Relaxed structures from a DFT study of CH3C(CH)(CH2)NH2 adsorbed on Mo/N-terminated β-Mo2N(001)

They can include metastable forms and reference structures, such as a clean host or a free molecule. Learned potentials proposed many of the starting structures, and made any amorphous part.

A slab (C4H8Mo72N37), relaxed in rev-vdW-DF2 with the first 72 atoms held:
121
Lattice="12.0037 0 0 -3.0009 9.0027 0 0 0 27.5" pbc="T T F"
Mo 1.511 1.5 6
Mo 7.512 1.5 6
Mo -1.49 4.501 6
Mo 4.511 4.501 6
Mo 1.51 7.502 6
Mo 7.512 7.502 6
N 0.01 0 6.094
N 6.012 0 6.094
N 3.011 3.001 6.094
N 9.013 3.001 6.094
N 0.01 6.002 6.094
N 6.012 6.002 6.094
Mo 4.511 1.5 6.189
Mo 10.513 1.5 6.189
Mo 1.511 4.501 6.189
Mo 7.512 4.501 6.189
Mo -1.49 7.502 6.189
Mo 4.511 7.502 6.189
Mo 3.011 0 7.997
Mo 9.013 0 7.997
Mo 0.01 3.001 7.997
Mo 6.012 3.001 7.997
Mo 3.011 6.002 7.997
Mo 9.013 6.002 7.997
N 1.511 1.5 8.091
N 7.512 1.5 8.091
N -1.49 4.501 8.091
N 4.511 4.501 8.091
N 1.51 7.502 8.091
N 7.512 7.502 8.091
Mo 0.01 0 8.185
Mo 6.012 0 8.185
Mo 3.011 3.001 8.185
Mo 9.013 3.001 8.185
Mo 0.01 6.002 8.185
Mo 6.012 6.002 8.185
Mo 4.511 1.5 9.993
Mo 10.513 1.5 9.993
Mo 1.511 4.501 9.993
Mo 7.512 4.501 9.993
Mo -1.49 7.502 9.993
Mo 4.511 7.502 9.993
N 3.011 0 10.088
N 9.013 0 10.088
N 0.01 3.001 10.088
N 6.012 3.001 10.088
N 3.011 6.002 10.088
N 9.013 6.002 10.088
Mo 1.511 1.5 10.182
Mo 7.512 1.5 10.182
Mo -1.49 4.501 10.182
Mo 4.511 4.501 10.182
Mo 1.51 7.502 10.182
Mo 7.512 7.502 10.182
Mo 0.01 0 11.99
Mo 6.012 0 11.99
Mo 3.011 3.001 11.99
Mo 9.013 3.001 11.99
Mo 0.01 6.002 11.99
Mo 6.012 6.002 11.99
N 4.511 1.5 12.084
N 10.513 1.5 12.084
N 1.511 4.501 12.084
N 7.512 4.501 12.084
N -1.49 7.502 12.084
N 4.511 7.502 12.084
Mo 3.011 0 12.178
Mo 9.013 0 12.178
Mo 0.01 3.001 12.178
Mo 6.012 3.001 12.178
Mo 3.011 6.002 12.178
Mo 9.013 6.002 12.178
N 9.007 3.014 13.997
N 6.016 0.004 14.053
Mo 1.498 1.483 14.141
Mo 7.522 1.524 14.142
N 3.008 2.999 14.055
N 0.023 5.996 14.055
N 6.01 6.008 14.063
N -2.995 9.002 14.061
Mo 1.56 4.545 14.235
Mo 4.514 4.507 14.16
Mo 10.512 4.471 14.157
Mo 1.533 7.484 14.155
Mo 7.547 7.505 14.173
Mo 4.505 1.504 14.257
Mo 10.493 1.528 14.276
Mo 7.536 4.506 14.28
Mo -1.491 7.491 14.252
Mo 4.492 7.49 14.264
Mo 5.954 0.003 16.045
Mo 9.014 0.02 15.991
Mo 5.989 2.986 15.971
Mo 0.006 6.013 16.048
Mo 3.017 5.99 15.984
Mo 9.037 6.039 15.995
Mo 0.028 8.981 15.973
Mo 11.939 0.084 16.141
Mo -0.053 2.906 16.084
Mo 3.027 3.035 16.05
Mo 6.015 5.975 16.053
N 1.614 1.476 16.243
Mo 8.998 3.024 16.151
N 7.476 1.506 16.256
N -1.485 4.519 16.288
N 1.525 7.471 16.343
N 7.512 7.478 16.317
N 4.521 4.512 16.351
C 11.379 1.497 17.675
N 9.274 0.295 18.175
H 0.298 1.605 18.288
C 9.243 2.743 18.309
C 10.118 1.503 18.547
H 6.745 8.451 18.517
H 8.367 0.356 18.657
H 9.762 3.618 18.731
H 8.277 2.642 18.843
C 10.499 1.358 20.031
H 11.095 0.445 20.2
H 11.102 2.222 20.346
H 9.6 1.32 20.666

A slab (C4H8Mo72N37), relaxed in rev-vdW-DF2 with the first 72 atoms held:
121
Lattice="12.0037 0 0 -3.0009 9.0027 0 0 0 27.5" pbc="T T F"
Mo 1.511 1.5 6
Mo 7.512 1.5 6
Mo -1.49 4.501 6
Mo 4.511 4.501 6
Mo 1.51 7.502 6
Mo 7.512 7.502 6
N 0.01 0 6.094
N 6.012 0 6.094
N 3.011 3.001 6.094
N 9.013 3.001 6.094
N 0.01 6.002 6.094
N 6.012 6.002 6.094
Mo 4.511 1.5 6.189
Mo 10.513 1.5 6.189
Mo 1.511 4.501 6.189
Mo 7.512 4.501 6.189
Mo -1.49 7.502 6.189
Mo 4.511 7.502 6.189
Mo 3.011 0 7.997
Mo 9.013 0 7.997
Mo 0.01 3.001 7.997
Mo 6.012 3.001 7.997
Mo 3.011 6.002 7.997
Mo 9.013 6.002 7.997
N 1.511 1.5 8.091
N 7.512 1.5 8.091
N -1.49 4.501 8.091
N 4.511 4.501 8.091
N 1.51 7.502 8.091
N 7.512 7.502 8.091
Mo 0.01 0 8.185
Mo 6.012 0 8.185
Mo 3.011 3.001 8.185
Mo 9.013 3.001 8.185
Mo 0.01 6.002 8.185
Mo 6.012 6.002 8.185
Mo 4.511 1.5 9.993
Mo 10.513 1.5 9.993
Mo 1.511 4.501 9.993
Mo 7.512 4.501 9.993
Mo -1.49 7.502 9.993
Mo 4.511 7.502 9.993
N 3.011 0 10.088
N 9.013 0 10.088
N 0.01 3.001 10.088
N 6.012 3.001 10.088
N 3.011 6.002 10.088
N 9.013 6.002 10.088
Mo 1.511 1.5 10.182
Mo 7.512 1.5 10.182
Mo -1.49 4.501 10.182
Mo 4.511 4.501 10.182
Mo 1.51 7.502 10.182
Mo 7.512 7.502 10.182
Mo 0.01 0 11.99
Mo 6.012 0 11.99
Mo 3.011 3.001 11.99
Mo 9.013 3.001 11.99
Mo 0.01 6.002 11.99
Mo 6.012 6.002 11.99
N 4.511 1.5 12.084
N 10.513 1.5 12.084
N 1.511 4.501 12.084
N 7.512 4.501 12.084
N -1.49 7.502 12.084
N 4.511 7.502 12.084
Mo 3.011 0 12.178
Mo 9.013 0 12.178
Mo 0.01 3.001 12.178
Mo 6.012 3.001 12.178
Mo 3.011 6.002 12.178
Mo 9.013 6.002 12.178
N -2.987 8.991 14.007
N 6.016 0.003 14.054
Mo 1.503 1.485 14.126
Mo 7.517 1.519 14.138
N 3.009 3.001 14.052
N 9.015 3.002 14.067
N 0.016 5.998 14.06
N 5.999 6.01 14.057
Mo 4.488 4.521 14.157
Mo 10.478 4.505 14.152
Mo 1.507 7.499 14.158
Mo 4.457 7.455 14.236
Mo 7.507 7.531 14.156
Mo 4.518 1.498 14.257
Mo 10.533 1.486 14.265
Mo 1.53 4.513 14.264
Mo 7.511 4.514 14.252
Mo -1.507 7.495 14.274
Mo 3.033 0.011 15.973
Mo 0.006 2.981 16.024
Mo 3.067 2.987 16.044
Mo 5.997 3.027 15.976
Mo 3.007 6.018 15.985
Mo 8.994 5.964 15.995
Mo 2.99 8.969 16.049
Mo 9.076 0.104 16.081
Mo 9.081 2.927 16.129
Mo -0.006 6.022 16.051
Mo 6.012 5.982 16.051
Mo -2.974 8.977 16.098
N 1.546 1.489 16.244
N 7.403 1.527 16.241
N -1.497 4.525 16.296
N 4.489 4.528 16.348
N 1.496 7.484 16.347
N 7.506 7.483 16.289
C 9.638 1.448 17.666
C -0.211 2.715 18.201
N 11.729 0.264 18.262
H 8.713 1.504 18.283
C 10.899 1.508 18.534
H -0.695 3.62 18.602
H 8.219 8.449 18.619
H 0.771 2.615 18.706
H 0.611 0.324 18.779
C 10.516 1.498 20.024
H 9.918 0.606 20.276
H 9.915 2.388 20.259
H 11.415 1.515 20.662
